Relaxed point defects in BaMgPF (P4/nmm)

Each is one defect in a periodic cell, named by the atoms that it adds and removes. Nearby atoms may have rearranged, and its site needn't be the most stable one. Unless it was free, the lattice is the bulk crystal's, which may come from another functional.

One F vacancy (Ba12F11Mg12P12, charge -1), relaxed in r2SCAN:
47
Lattice="-4.3182 8.6364 0 0 -4.3182 -9.5216 -8.6364 -8.6364 0" pbc="T T T"
F -9.71 -7.571 -9.467
F -5.388 -7.541 -9.471
F -5.388 -3.24 -9.518
Ba -7.547 -7.553 -7.951
Ba -11.906 -3.228 -8.006
Ba -7.547 -3.244 -7.961
Ba -3.24 -3.24 -7.983
Ba -7.552 1.077 -7.962
Ba -3.245 1.077 -7.98
P -9.706 -5.402 -6.222
P -5.388 -5.418 -6.213
P -9.711 -1.092 -6.21
P -5.387 -1.053 -6.224
P -1.076 -1.081 -6.19
P -5.392 3.246 -6.199
Mg -9.703 -7.556 -4.765
Mg -7.549 -5.406 -4.759
Mg -9.71 -3.244 -4.772
Mg -5.401 -3.234 -4.801
Mg -1.077 -3.239 -4.768
Mg -11.863 -1.078 -4.753
Mg -7.55 -1.075 -4.76
Mg -3.242 -1.078 -4.761
Mg -9.705 1.068 -4.758
Mg -5.393 1.088 -4.769
Mg -7.556 3.231 -4.757
Mg -3.229 3.241 -4.763
P -7.546 -7.549 -3.317
P -11.874 -3.246 -3.328
P -7.543 -3.24 -3.342
P -3.239 -3.234 -3.344
P -7.545 1.075 -3.328
P -3.232 1.079 -3.322
Ba -9.706 -5.37 -1.55
Ba -5.394 -5.348 -1.537
Ba -9.699 -1.127 -1.53
Ba -5.406 -1.103 -1.536
Ba -1.074 -1.079 -1.547
Ba -5.411 3.232 -1.529
F -7.56 -5.391 -0.004
F -11.889 -1.095 -0.006
F -7.56 -1.117 -0.007
F -3.232 -1.086 -0.013
F -1.089 1.092 -0.02
F -3.241 3.231 -0.015
F -7.563 3.263 -0.008
F -5.393 5.409 0

One P vacancy (Ba12F12Mg12P11, charge -1, atomic moments summing to 0.5 μB), loosely relaxed in r2SCAN:
47
Lattice="-4.3182 8.6364 0 0 -4.3182 -9.5216 -8.6364 -8.6364 0" pbc="T T T"
F -5.401 -3.247 -9.513
F -1.071 -3.237 -9.505
Ba -7.563 -7.572 -7.987
Ba -11.867 -3.253 -7.952
Ba -7.567 -3.244 -7.956
Ba -3.233 -3.227 -7.977
Ba -7.552 1.076 -7.996
Ba -3.231 1.081 -7.985
P -9.716 -5.404 -6.251
P -5.398 -5.39 -6.199
P -9.729 -1.07 -6.236
P -5.395 -1.09 -6.203
P -1.08 -1.082 -6.249
P -5.391 3.23 -6.248
Mg -9.714 -7.561 -4.789
Mg -5.422 -7.559 -4.776
Mg -7.584 -5.362 -4.77
Mg -7.582 -1.094 -4.775
Mg -3.208 -1.12 -4.768
Mg -5.372 1.082 -4.783
Mg -7.533 3.253 -4.777
Mg -9.807 -3.236 -4.659
Mg -5.397 -3.241 -4.738
Mg -11.885 -1.124 -4.661
Mg -3.229 3.277 -4.676
Mg -5.306 5.394 -4.657
P -7.565 -7.501 -3.32
P -3.246 -3.258 -3.311
P -7.55 -3.222 -3.314
P -3.228 1.025 -3.324
P -7.553 1.08 -3.345
Ba -9.689 -5.427 -1.556
Ba -5.401 -5.385 -1.551
Ba -5.394 -1.088 -1.563
Ba -5.412 3.202 -1.56
Ba -9.691 -1.054 -1.548
Ba -1.102 -1.069 -1.546
F -9.736 -3.242 -0.06
F -11.873 -1.11 -0.053
F -3.239 3.253 -0.051
F -5.371 5.379 -0.052
F -7.549 -5.419 -0.001
F -5.392 -3.224 -0.017
F -7.537 -1.079 -0.004
F -3.263 -1.079 -0.001
F -9.706 1.097 0.001
F -7.56 3.223 -0.006

One P vacancy (Ba12F12Mg12P11, charge -2, atomic moments summing to 0.8 μB), loosely relaxed in r2SCAN:
47
Lattice="-4.3182 8.6364 0 0 -4.3182 -9.5216 -8.6364 -8.6364 0" pbc="T T T"
F -5.399 -3.252 -9.498
F -9.696 -3.218 -9.513
F -1.076 -3.233 -9.497
Ba -7.567 -7.588 -7.972
Ba -3.22 -3.225 -7.961
Ba -7.557 1.079 -7.996
Ba -3.225 1.096 -7.972
Ba -11.87 -3.246 -7.898
Ba -7.576 -3.249 -7.948
P -9.695 -5.429 -6.265
P -1.102 -1.056 -6.256
P -9.702 -1.03 -6.252
P -5.411 3.187 -6.258
P -5.393 -5.385 -6.194
P -5.4 -1.095 -6.2
Mg -9.713 -7.559 -4.805
Mg -5.426 -7.561 -4.777
Mg -7.598 -5.36 -4.771
Mg -7.596 -1.093 -4.777
Mg -3.197 -1.125 -4.767
Mg -5.365 1.082 -4.783
Mg -7.519 3.251 -4.778
Mg -9.878 -3.232 -4.696
Mg -5.398 -3.241 -4.732
Mg -11.883 -1.185 -4.68
Mg -3.225 3.338 -4.688
Mg -5.232 5.386 -4.691
P -7.565 -7.501 -3.331
P -3.23 -3.264 -3.323
P -7.569 -3.217 -3.33
P -3.227 1.02 -3.331
P -7.552 1.079 -3.338
Ba -5.409 -5.389 -1.557
Ba -5.393 -1.089 -1.579
Ba -5.4 3.209 -1.555
Ba -9.695 -5.422 -1.544
Ba -9.706 -1.059 -1.533
Ba -1.094 -1.064 -1.538
F -9.732 -3.243 -0.051
F -7.545 -5.413 -0.007
F -5.396 -3.221 -0.022
F -11.876 -1.107 -0.041
F -7.531 -1.085 -0.004
F -3.273 -1.075 -0.003
F -7.564 3.22 -0.008
F -3.242 3.25 -0.031
F -5.376 5.381 -0.04

One interstitial F atom (Ba12F13Mg12P12, charge +1), loosely relaxed in r2SCAN:
49
Lattice="-4.3182 8.6364 0 0 -4.3182 -9.5216 -8.6364 -8.6364 0" pbc="T T T"
Ba -11.89 -3.206 -8.057
Ba -7.526 -7.537 -8.038
Ba -7.536 -3.197 -8.043
Ba -3.238 -3.215 -8.027
Ba -7.55 1.114 -8.011
Ba -3.254 1.104 -8.047
F -9.82 -5.255 -7.742
P -1.077 -1.044 -6.253
P -5.382 -5.379 -6.241
P -9.709 -1.082 -6.239
P -5.393 -1.055 -6.247
P -5.374 3.272 -6.234
P -9.693 -5.378 -5.973
Mg -7.553 -9.692 -4.805
Mg -3.224 -5.371 -4.783
Mg -5.373 -3.2 -4.807
Mg -1.081 -3.189 -4.8
Mg -7.53 -1.053 -4.792
Mg -3.251 -1.056 -4.805
Mg -9.688 1.083 -4.794
Mg -5.398 1.096 -4.803
Mg -9.722 -7.651 -4.731
Mg -7.417 -5.364 -4.729
Mg -9.708 -3.11 -4.697
Mg -3.336 3.28 -4.706
P -7.56 -7.518 -3.358
P -3.229 -3.201 -3.362
P -7.543 1.101 -3.356
P -11.875 -3.198 -3.321
P -7.541 -3.217 -3.331
P -3.233 1.114 -3.336
Ba -5.37 -5.351 -1.568
Ba -5.387 -1.053 -1.56
Ba -5.41 3.267 -1.555
Ba -9.711 -5.37 -1.533
Ba -1.101 -1.064 -1.549
Ba -9.708 -1.029 -1.505
F -11.911 -1.05 -0.057
F -9.718 1.155 -0.053
F -7.543 -5.366 -0.024
F -9.698 -3.22 -0.013
F -5.382 -3.211 -0.022
F -7.528 -1.054 -0.019
F -3.245 -1.06 -0.02
F -5.397 1.118 -0.028
F -1.079 1.118 -0.027
F -7.553 3.265 -0.015
F -3.253 3.267 -0.026
F -5.401 5.423 -0.02

One interstitial P atom (Ba12F12Mg12P13, charge +1), loosely relaxed in r2SCAN:
49
Lattice="-4.3182 8.6364 0 0 -4.3182 -9.5216 -8.6364 -8.6364 0" pbc="T T T"
F -5.345 -7.566 -9.468
F -9.698 -7.517 -9.467
F -3.26 -5.47 -9.496
F -7.524 -5.409 -9.509
F -7.544 -1.069 -9.519
F -3.292 -1.082 -9.475
F -5.42 1.046 -9.511
Ba -12.237 -3.273 -8.71
Ba -7.556 -3.226 -8.051
Ba -7.514 -7.553 -8.004
Ba -3.329 -3.275 -7.979
Ba -7.508 1.063 -7.952
Ba -3.256 1.066 -8.008
P -10.426 -3.153 -6.541
P -5.338 3.263 -6.286
P -5.362 -5.465 -6.158
P -5.354 -1.106 -6.224
P -1 -1.007 -6.238
P -9.546 -5.191 -6.082
P -9.526 -1.186 -6.034
Mg -5.328 5.414 -4.871
Mg -5.311 -3.254 -4.79
Mg -11.833 -1.17 -4.761
Mg -3.195 -1.062 -4.822
Mg -5.331 1.104 -4.832
Mg -7.478 3.228 -4.801
Mg -3.21 3.349 -4.811
Mg -9.681 -7.57 -4.688
Mg -7.381 -1.102 -4.666
Mg -7.434 -5.37 -4.648
Mg -9.678 1.087 -4.626
Mg -9.627 -3.227 -4.239
P -3.163 -3.24 -3.4
P -3.22 1.115 -3.413
P -7.552 -7.562 -3.29
P -7.476 1.084 -3.345
P -11.909 -3.246 -3.173
P -7.393 -3.224 -3.198
Ba -9.854 -5.335 -1.558
Ba -5.321 -5.328 -1.565
Ba -1.196 -1.231 -1.648
Ba -5.388 3.227 -1.551
Ba -9.659 -1.081 -1.521
Ba -5.349 -1.092 -1.524
F -1.523 1.045 -0.325
F -7.588 -5.261 -0.158
F -11.921 -1.252 -0.182
F -9.728 1.107 -0.188
F -5.393 1.068 -0.043

One interstitial P atom (Ba12F12Mg12P13, charge +3), loosely relaxed in r2SCAN:
49
Lattice="-4.3182 8.6364 0 0 -4.3182 -9.5216 -8.6364 -8.6364 0" pbc="T T T"
F -7.42 -5.391 -9.485
F -9.712 -2.975 -9.287
Ba -7.546 -7.609 -8.1
Ba -12.073 -3.196 -8.094
Ba -7.383 -3.184 -8.066
Ba -3.252 -3.216 -8.094
Ba -3.305 1.008 -8.123
Ba -7.515 1.144 -8.098
P -9.739 -5.691 -6.573
P -5.391 -1.058 -6.293
P -1.134 -1.091 -6.303
P -5.424 3.255 -6.266
P -5.41 -5.442 -6.218
P -9.724 -1.196 -6.034
Mg -9.726 -3.65 -5.472
Mg -7.607 -5.553 -4.974
Mg -3.24 3.12 -4.99
Mg -7.747 -9.598 -4.866
Mg -5.351 -3.239 -4.941
Mg -1.174 -3.225 -4.942
Mg -9.789 -7.59 -4.839
Mg -3.247 -5.415 -4.799
Mg -3.271 -1.05 -4.82
Mg -7.393 -0.952 -4.838
Mg -5.386 1.124 -4.815
Mg -9.714 1.105 -4.643
P -9.736 -1.888 -3.838
P -11.582 -3.209 -3.612
P -7.886 -3.217 -3.605
P -7.622 -7.537 -3.379
P -3.267 -3.222 -3.405
P -3.25 1.118 -3.405
P -7.53 1.08 -3.328
Ba -9.746 -5.393 -1.628
Ba -5.367 -5.38 -1.566
Ba -5.362 -1.057 -1.591
Ba -1.135 -1.042 -1.619
Ba -5.425 3.233 -1.624
Ba -9.715 -0.859 -1.071
F -5.424 5.415 -0.158
F -7.57 -5.396 -0.125
F -9.716 -3.257 -0.081
F -5.378 -3.249 -0.067
F -3.247 -1.057 -0.072
F -5.36 1.106 -0.121
F -1.151 1.108 -0.125
F -3.272 3.23 -0.143
F -12.034 -1.06 0.001
F -7.543 3.265 -0.046

One interstitial P atom (Ba12F12Mg12P13, charge -1), loosely relaxed in r2SCAN:
49
Lattice="-4.3182 8.6364 0 0 -4.3182 -9.5216 -8.6364 -8.6364 0" pbc="T T T"
F -9.738 -7.608 -9.52
F -3.268 -5.476 -9.49
F -3.254 -1.108 -9.491
F -5.421 1.056 -9.506
Ba -7.432 -3.46 -8.178
Ba -12.023 -3.426 -8.211
Ba -7.524 -7.727 -7.973
Ba -3.259 -3.283 -7.969
Ba -7.624 0.925 -7.952
Ba -3.248 1.04 -7.988
P -9.727 -1.643 -7.423
P -9.729 -5.468 -6.275
P -5.397 -5.326 -6.176
P -1.077 -1.064 -6.196
P -5.423 -1.038 -6.179
P -5.415 3.247 -6.237
P -9.743 -0.624 -5.592
Mg -9.731 -3.135 -5.057
Mg -9.737 -7.527 -4.772
Mg -7.639 -5.342 -4.789
Mg -3.209 -5.339 -4.756
Mg -5.434 -3.212 -4.764
Mg -1.067 -3.221 -4.809
Mg -3.249 -1.057 -4.787
Mg -5.396 1.131 -4.768
Mg -3.224 3.257 -4.836
Mg -7.655 -9.612 -4.613
Mg -7.498 -0.966 -4.626
Mg -5.416 -7.196 -4.455
P -11.872 -3.244 -3.415
P -7.602 -3.212 -3.394
P -3.251 1.1 -3.356
P -3.233 -3.196 -3.347
P -7.662 -7.444 -3.189
P -7.476 1.208 -3.191
Ba -9.714 -1.228 -1.66
Ba -9.808 -5.384 -1.636
Ba -5.36 -1.121 -1.597
Ba -1.168 -1.146 -1.565
Ba -5.334 3.255 -1.598
Ba -5.413 -5.439 -1.329
F -11.92 -1.258 -0.156
F -9.714 0.853 -0.17
F -7.753 -5.449 -0.134
F -7.538 -1.285 -0.129
F -5.261 1.043 -0.108
F -1.248 1.044 -0.114
F -7.396 3.188 -0.12
F -5.392 -3.189 -0.034

One interstitial P atom (Ba12F12Mg12P13, charge +2, atomic moments summing to 0.4 μB), loosely relaxed in r2SCAN:
49
Lattice="-4.3182 8.6364 0 0 -4.3182 -9.5216 -8.6364 -8.6364 0" pbc="T T T"
F -5.339 -7.579 -9.471
F -9.704 -7.501 -9.48
F -3.251 -5.465 -9.505
F -7.515 -5.395 -9.499
F -7.531 -1.082 -9.513
F -3.295 -1.078 -9.495
Ba -12.263 -3.265 -8.677
Ba -7.514 -7.56 -8.039
Ba -3.323 -3.27 -7.995
Ba -7.485 -3.223 -8.043
Ba -7.493 1.072 -7.98
Ba -3.27 1.065 -8.028
P -10.506 -3.194 -6.409
P -1.003 -1.008 -6.258
P -5.344 3.262 -6.296
P -5.367 -5.463 -6.184
P -5.36 -1.111 -6.233
P -9.561 -5.149 -6.109
P -9.552 -1.264 -6.072
Mg -1.033 -3.222 -4.891
Mg -5.292 -3.257 -4.795
Mg -3.2 -1.066 -4.832
Mg -5.343 1.096 -4.845
Mg -7.481 3.228 -4.808
Mg -3.253 3.316 -4.797
Mg -9.687 -7.591 -4.698
Mg -7.412 -5.357 -4.655
Mg -11.875 -1.125 -4.742
Mg -7.367 -1.12 -4.668
Mg -9.672 1.115 -4.65
Mg -9.57 -3.21 -4.159
P -3.158 -3.243 -3.404
P -7.494 1.064 -3.361
P -3.216 1.125 -3.427
P -7.542 -7.56 -3.317
P -11.892 -3.236 -3.222
P -7.362 -3.231 -3.176
Ba -1.2 -1.228 -1.653
Ba -5.395 3.225 -1.562
Ba -5.309 -5.35 -1.541
Ba -9.854 -5.337 -1.54
Ba -5.339 -1.096 -1.523
Ba -9.652 -1.031 -1.472
F -1.509 1.042 -0.336
F -7.588 -5.277 -0.164
F -11.928 -1.23 -0.187
F -5.385 1.071 -0.057
F -9.736 1.12 -0.043
F -5.416 5.364 -0.018

One interstitial Ba atom (Ba13F12Mg12P12, charge +2), loosely relaxed in r2SCAN:
49
Lattice="-4.3182 8.6364 0 0 -4.3182 -9.5216 -8.6364 -8.6364 0" pbc="T T T"
F -9.715 -3.276 -9.512
F -7.794 -9.706 -9.355
F -5.383 -7.336 -9.386
Ba -9.809 -0.995 -8.564
Ba -3.217 -3.194 -8.009
Ba -3.247 1.04 -8.019
Ba -7.871 -7.314 -7.934
Ba -12.085 -3.486 -7.921
Ba -7.347 -3.374 -7.934
Ba -7.314 1.311 -7.941
P -9.74 -5.379 -6.184
P -5.385 -5.418 -6.186
P -5.396 -1.073 -6.235
P -1.055 -1.079 -6.202
P -5.36 3.229 -6.216
P -9.68 -1.166 -5.767
Mg -7.582 -5.401 -4.779
Mg -5.362 -3.208 -4.823
Mg -3.221 -1.075 -4.791
Mg -9.7 1.077 -4.776
Mg -5.352 1.066 -4.765
Mg -7.484 3.248 -4.833
Mg -5.387 5.401 -4.759
Mg -7.618 -9.739 -4.678
Mg -9.731 -7.56 -4.747
Mg -7.453 -1.1 -4.666
Mg -3.245 3.219 -4.713
Mg -9.717 -3.338 -4.602
P -3.229 -3.247 -3.376
P -7.507 1.11 -3.358
P -7.552 -7.53 -3.334
P -11.914 -3.279 -3.28
P -7.483 -3.284 -3.288
P -3.233 1.062 -3.326
Ba -5.288 -5.439 -2.19
Ba -9.742 -1.065 -1.615
Ba -5.364 -1.052 -1.565
Ba -1.077 -1.082 -1.601
Ba -5.365 3.238 -1.557
Ba -9.745 -5.42 -1.542
F -9.781 -3.187 -0.066
F -7.585 -1.036 -0.06
F -11.896 -1.121 -0.043
F -3.199 -1.033 -0.031
F -1.099 1.044 -0.033
F -5.357 1.079 -0.011
F -3.242 3.226 -0.007
F -7.521 3.252 0
F -5.367 5.422 -0.045

One interstitial Ba atom (Ba13F12Mg12P12, charge +1, atomic moments summing to 0.2 μB), loosely relaxed in r2SCAN:
49
Lattice="-4.3182 8.6364 0 0 -4.3182 -9.5216 -8.6364 -8.6364 0" pbc="T T T"
F -9.72 -3.266 -9.512
F -7.776 -9.704 -9.362
F -5.392 -7.316 -9.372
Ba -9.787 -0.979 -8.55
Ba -3.223 -3.195 -7.995
Ba -3.247 1.036 -8.007
Ba -7.863 -7.305 -7.919
Ba -12.07 -3.473 -7.903
Ba -7.346 -3.364 -7.906
Ba -7.312 1.308 -7.927
P -5.396 -1.074 -6.25
P -9.738 -5.379 -6.181
P -5.387 -5.421 -6.21
P -1.06 -1.075 -6.21
P -5.364 3.234 -6.201
P -9.681 -1.193 -5.787
Mg -9.732 -7.561 -4.753
Mg -7.573 -5.403 -4.772
Mg -5.365 -3.209 -4.829
Mg -1.074 -3.227 -4.761
Mg -3.229 -1.074 -4.785
Mg -9.697 1.068 -4.807
Mg -5.356 1.055 -4.773
Mg -7.495 3.247 -4.819
Mg -11.935 -1.107 -4.685
Mg -7.45 -1.111 -4.67
Mg -3.245 3.221 -4.704
Mg -9.715 -3.349 -4.6
P -3.232 -3.242 -3.377
P -7.509 1.098 -3.365
P -7.551 -7.541 -3.341
P -11.917 -3.276 -3.269
P -7.483 -3.291 -3.278
P -3.233 1.065 -3.324
Ba -5.295 -5.447 -2.173
Ba -9.74 -1.053 -1.629
Ba -1.078 -1.083 -1.603
Ba -5.372 -1.05 -1.575
Ba -5.371 3.232 -1.572
Ba -9.737 -5.424 -1.542
F -9.779 -3.181 -0.063
F -7.6 -1.025 -0.067
F -11.893 -1.115 -0.045
F -3.196 -1.034 -0.04
F -1.093 1.043 -0.018
F -5.357 1.083 0
F -3.241 3.224 -0.02
F -7.528 3.25 -0.039
F -5.362 5.416 -0.038

One interstitial Mg atom (Ba12F12Mg13P12, charge +2), loosely relaxed in r2SCAN:
49
Lattice="-4.3182 8.6364 0 0 -4.3182 -9.5216 -8.6364 -8.6364 0" pbc="T T T"
F -7.575 -5.423 -9.515
F -3.268 -5.422 -9.52
F -7.28 -9.746 -9.331
F -5.424 -7.88 -9.33
F -9.733 -2.965 -9.324
F -7.89 -1.098 -9.345
Mg -9.747 -1.103 -8.643
Ba -3.245 -3.217 -8.019
Ba -3.252 1.038 -8.004
Ba -7.739 -7.467 -7.879
Ba -12.031 -3.413 -7.869
Ba -7.432 -3.368 -7.889
Ba -7.421 1.203 -7.894
P -9.755 -5.413 -6.196
P -5.405 -5.417 -6.188
P -9.735 -1.116 -6.219
P -5.406 -1.078 -6.233
P -1.1 -1.094 -6.199
P -5.394 3.217 -6.178
Mg -7.605 -9.74 -4.757
Mg -5.411 -7.589 -4.824
Mg -7.608 -5.411 -4.789
Mg -5.393 -3.214 -4.816
Mg -7.54 -1.096 -4.781
Mg -3.252 -1.083 -4.76
Mg -7.531 3.229 -4.795
Mg -9.758 -7.576 -4.738
Mg -9.745 -3.276 -4.749
Mg -5.386 1.056 -4.735
Mg -3.256 3.212 -4.701
Mg -5.41 5.39 -4.739
P -7.552 -7.568 -3.357
P -7.565 -3.244 -3.353
P -7.587 1.052 -3.351
P -3.266 -3.259 -3.335
P -11.875 -3.241 -3.306
P -3.256 1.058 -3.277
Ba -5.409 -5.402 -2.052
Ba -9.686 -5.415 -1.504
Ba -5.404 -1.14 -1.512
Ba -1.092 -1.094 -1.546
Ba -9.743 -1.044 -1.507
Ba -5.441 3.221 -1.515
F -9.714 -3.245 -0.021
F -11.886 -1.1 -0.001
F -5.43 1.067 -0.014
F -1.07 1.078 -0.005
F -3.252 3.221 -0.04
F -5.418 5.379 -0.011

F in place of one P atom (Ba12F13Mg12P11, charge +1, atomic moments summing to 0.2 μB), loosely relaxed in r2SCAN:
48
Lattice="-4.3182 8.6364 0 0 -4.3182 -9.5216 -8.6364 -8.6364 0" pbc="T T T"
F -7.53 -9.738 -9.479
F -9.715 -7.556 -9.519
F -5.381 -7.554 -9.499
F -7.535 -5.394 -9.47
F -3.257 -5.397 -9.474
F -5.406 -3.254 -9.475
F -9.691 -3.23 -9.476
F -1.078 -3.246 -9.458
F -7.567 -1.09 -9.47
Ba -7.543 -7.551 -7.972
Ba -11.854 -3.265 -7.97
Ba -3.266 -3.231 -7.952
Ba -7.55 1.076 -7.95
Ba -3.24 1.064 -7.989
Ba -7.544 -3.239 -7.924
P -9.716 -5.4 -6.164
P -9.698 -1.088 -6.168
P -1.102 -1.047 -6.209
P -5.391 3.224 -6.179
P -5.397 -5.409 -6.138
P -5.394 -1.083 -6.15
Mg -7.563 -9.686 -4.879
Mg -1.114 -3.225 -4.899
Mg -9.704 -3.247 -4.787
Mg -3.236 3.228 -4.789
Mg -9.722 -7.556 -4.719
Mg -7.554 -5.428 -4.71
F -11.955 -3.153 -4.664
Mg -5.382 -3.245 -4.722
Mg -7.547 -1.084 -4.711
Mg -3.238 -1.056 -4.727
Mg -9.703 1.065 -4.715
Mg -5.398 1.076 -4.719
Mg -7.548 3.228 -4.72
P -7.56 -7.646 -3.29
P -7.577 -3.257 -3.291
P -3.153 -3.227 -3.312
P -7.55 1.077 -3.272
P -3.239 1.121 -3.28
Ba -9.679 -5.433 -1.468
Ba -5.383 -5.402 -1.497
Ba -5.393 -1.085 -1.506
Ba -9.657 -1.045 -1.471
Ba -1.126 -1.048 -1.461
Ba -5.435 3.181 -1.471
F -11.872 -1.103 -0.015
F -3.241 3.234 -0.001
F -5.39 5.393 -0.01

F in place of one Ba atom (Ba11F13Mg12P12, charge -1), loosely relaxed in r2SCAN:
48
Lattice="-4.3182 8.6364 0 0 -4.3182 -9.5216 -8.6364 -8.6364 0" pbc="T T T"
F -9.694 -7.521 -9.521
F -7.517 -1.109 -9.518
F -3.28 -1.034 -9.493
Ba -7.467 -7.606 -8.05
Ba -3.283 1.218 -8.056
Ba -7.612 -3.288 -8.006
Ba -3.213 -3.283 -8.039
Ba -7.544 1.034 -7.975
F -1.051 -2.451 -6.543
P -9.727 -9.202 -6.319
P -9.661 -5.654 -6.151
P -5.374 -5.449 -6.211
P -9.669 -1.077 -6.213
P -5.38 -1.108 -6.22
P -5.447 3.058 -6.222
Mg -9.737 -3.287 -4.869
Mg -3.252 3.167 -4.863
Mg -5.361 5.19 -4.856
Mg -7.51 -9.665 -4.827
Mg -7.503 -5.472 -4.755
Mg -5.373 -3.264 -4.816
Mg -7.55 -1.121 -4.773
Mg -3.246 -0.982 -4.781
Mg -9.67 1.041 -4.756
Mg -5.421 1.028 -4.752
Mg -7.551 3.182 -4.781
Mg -9.685 -7.479 -4.408
P -11.903 -3.242 -3.48
P -3.16 -3.196 -3.457
P -7.552 -3.287 -3.402
P -7.537 1.046 -3.309
P -7.475 -7.588 -3.248
P -3.287 1.085 -3.244
Ba -5.387 -1.104 -1.566
Ba -5.397 -5.475 -1.498
Ba -9.705 -5.359 -1.456
Ba -9.697 -1.087 -1.548
Ba -1.074 -1.082 -1.509
Ba -5.392 3.219 -1.547
F -11.87 -1.274 -0.256
F -7.538 -5.222 -0.171
F -9.491 1.029 -0.152
F -1.316 1.095 -0.19
F -5.305 -3.25 -0.066
F -7.499 -1.13 -0.016
F -3.272 -1.135 0
F -5.407 1.057 -0.004
F -5.455 5.376 -0.049

F in place of one Ba atom (Ba11F13Mg12P12, charge -3), loosely relaxed in r2SCAN:
48
Lattice="-4.3182 8.6364 0 0 -4.3182 -9.5216 -8.6364 -8.6364 0" pbc="T T T"
F -9.707 -7.551 -9.499
F -5.38 -3.236 -9.519
F -3.274 -1.039 -9.485
F -5.437 1.085 -9.515
Ba -7.555 -7.668 -7.991
Ba -7.613 -3.27 -8.011
Ba -3.147 -3.221 -8.007
Ba -7.556 1.081 -7.969
Ba -3.24 1.186 -8.003
P -9.621 -5.486 -6.236
P -5.383 -5.402 -6.199
P -5.403 -1.085 -6.208
P -9.611 -0.979 -6.245
P -1.177 -0.998 -6.225
P -5.499 3.152 -6.238
F -11.86 -3.22 -5.959
Mg -9.891 -3.24 -4.998
Mg -11.872 -1.246 -4.969
Mg -3.24 3.402 -4.969
Mg -5.224 5.4 -4.977
Mg -9.719 -7.558 -4.77
Mg -7.563 -5.421 -4.772
Mg -5.398 -3.241 -4.777
Mg -7.561 -1.081 -4.77
Mg -3.237 -1.059 -4.769
Mg -9.704 1.067 -4.757
Mg -5.399 1.089 -4.775
Mg -7.545 3.241 -4.755
P -7.54 -7.611 -3.376
P -7.585 -3.237 -3.402
P -3.214 -3.231 -3.366
P -3.267 1.127 -3.365
P -7.534 1.078 -3.298
P -11.884 -3.263 -3.131
Ba -9.738 -5.376 -1.571
Ba -9.751 -1.107 -1.553
Ba -5.393 -1.08 -1.555
Ba -1.038 -1.071 -1.564
Ba -5.364 3.273 -1.571
Ba -5.41 -5.429 -1.531
F -7.567 -5.189 -0.232
F -11.883 -1.213 -0.15
F -9.478 1.059 -0.204
F -1.322 1.1 -0.239
F -5.36 -3.224 -0.02
F -7.519 -1.155 -0.001
F -3.265 -1.103 -0.015
F -7.528 3.25 -0.006

F in place of one Ba atom (Ba11F13Mg12P12, charge -2, atomic moments summing to 0.5 μB), relaxed in r2SCAN:
48
Lattice="-4.3182 8.6364 0 0 -4.3182 -9.5216 -8.6364 -8.6364 0" pbc="T T T"
F -9.705 -7.533 -9.48
F -7.521 -5.463 -9.49
F -7.52 -1.088 -9.511
F -3.268 -1.017 -9.496
Ba -7.524 -7.632 -7.97
Ba -7.608 -3.27 -7.984
Ba -3.149 -3.279 -8.05
Ba -3.273 1.207 -7.989
Ba -7.534 1.049 -7.947
F -0.84 -2.916 -6.959
P -9.662 -5.43 -6.16
P -5.372 -5.43 -6.189
P -5.391 -1.13 -6.197
P -9.67 -1.033 -6.181
P -5.463 2.97 -6.183
P -1.121 -0.694 -6.121
Mg -1.009 -3.289 -5.081
Mg -3.281 3.228 -4.87
Mg -7.545 -9.678 -4.81
Mg -7.515 -5.398 -4.752
Mg -5.361 -3.263 -4.781
Mg -9.751 -3.236 -4.844
Mg -3.234 -1.05 -4.757
Mg -7.522 3.179 -4.754
Mg -7.553 -1.101 -4.747
Mg -5.419 0.99 -4.715
Mg -9.675 1.069 -4.73
Mg -9.69 -7.377 -4.552
P -11.924 -3.239 -3.452
P -3.153 -3.245 -3.432
P -7.502 -7.548 -3.282
P -7.544 -3.242 -3.346
P -3.263 1.087 -3.292
P -7.546 1.04 -3.25
Ba -1.068 -1.117 -1.569
Ba -5.388 3.24 -1.563
Ba -9.706 -5.354 -1.497
Ba -5.403 -5.443 -1.484
Ba -9.712 -1.083 -1.52
Ba -5.402 -1.111 -1.53
F -1.368 1.072 -0.339
F -7.555 -5.194 -0.164
F -11.885 -1.31 -0.243
F -9.494 1.049 -0.147
F -5.341 -3.243 0
F -3.264 -1.155 -0.016
F -5.411 1.069 -0.015
F -5.438 5.367 -0.022

F in place of one Mg atom (Ba12F13Mg11P12, charge -3), loosely relaxed in r2SCAN:
48
Lattice="-4.3182 8.6364 0 0 -4.3182 -9.5216 -8.6364 -8.6364 0" pbc="T T T"
F -9.664 -7.577 -9.507
F -3.233 -5.392 -9.519
F -5.386 -3.237 -9.47
F -7.542 -1.079 -9.509
F -3.219 -1.134 -9.465
F -5.414 1.078 -9.442
Ba -11.825 -3.216 -8.172
Ba -7.511 -7.555 -7.96
Ba -3.196 1.076 -7.967
Ba -3.205 -3.256 -7.934
Ba -7.584 -3.238 -7.917
Ba -7.55 1.093 -7.935
P -9.612 -5.573 -6.336
P -9.64 -0.913 -6.334
P -5.392 -5.328 -6.172
P -5.382 -1.086 -6.169
P -1.088 -1.115 -6.208
P -5.42 3.186 -6.206
F -11.885 -3.281 -5.719
Mg -9.626 -7.613 -4.82
Mg -5.431 -7.533 -4.802
Mg -11.626 -1.483 -4.821
Mg -7.656 -1.171 -4.762
Mg -3.189 -1.082 -4.761
Mg -5.351 1.1 -4.755
Mg -7.531 3.242 -4.765
Mg -2.98 3.565 -4.823
Mg -5.259 5.363 -4.754
Mg -7.657 -5.275 -4.739
Mg -5.379 -3.213 -4.697
P -3.182 1.104 -3.356
P -7.52 -7.565 -3.317
P -3.191 -3.242 -3.315
P -7.55 1.079 -3.325
P -7.434 -3.211 -3.214
P -3.362 5.375 -2.886
Ba -9.73 -5.357 -1.602
Ba -5.357 -5.36 -1.586
Ba -9.69 -1.151 -1.589
Ba -5.379 -1.053 -1.561
Ba -1.053 -1.11 -1.57
Ba -5.358 3.253 -1.517
F -7.533 -5.353 -0.076
F -9.632 1.082 -0.08
F -5.339 -3.187 -0.021
F -11.851 -1.104 -0.01
F -7.521 -1.065 -0.003
F -1.091 1.096 -0.043
